Relaxed crystal structures

Sr2CrSbO6 (C2/m), relaxed in r2SCAN:
{"group": "C2/m", "cell": {"a": 9.645, "b": 5.562, "c": 5.605, "beta": 125.55}, "sites": [["Sr", "4i", 0.2504, 0, 0.7479], ["Cr", "2a", 0, 0, 0], ["Sb", "2d", 0, 0.5, 0.5], ["O", "4i", 0.2512, 0, 0.1996], ["O", "8j", 0.0271, 0.2508, 0.2787]]}

LiSr2OsO6 (I4/m), relaxed in r2SCAN:
{"group": "I4/m", "cell": {"a": 5.498, "c": 7.98}, "sites": [["Sr", "4d", 0, 0.5, 0.25], ["Li", "2a", 0, 0, 0], ["Os", "2b", 0, 0, 0.5], ["O", "4e", 0, 0, 0.2628], ["O", "8h", 0.2967, 0.2267, 0]]}

Sr2ScReO6 (P21/c), relaxed in r2SCAN:
{"group": "P2_1/n", "cell": {"a": 5.706, "b": 5.666, "c": 7.935, "beta": 89.98}, "sites": [["Sr", "4e", 0.5044, 0.5102, 0.2499], ["Sc", "2c", 0, 0.5, 0], ["Re", "2b", 0.5, 0, 0], ["O", "4e", 0.241, 0.2335, 0.97], ["O", "4e", 0.2725, 0.7468, 0.9719], ["O", "4e", 0.4454, 0.9974, 0.2404]]}
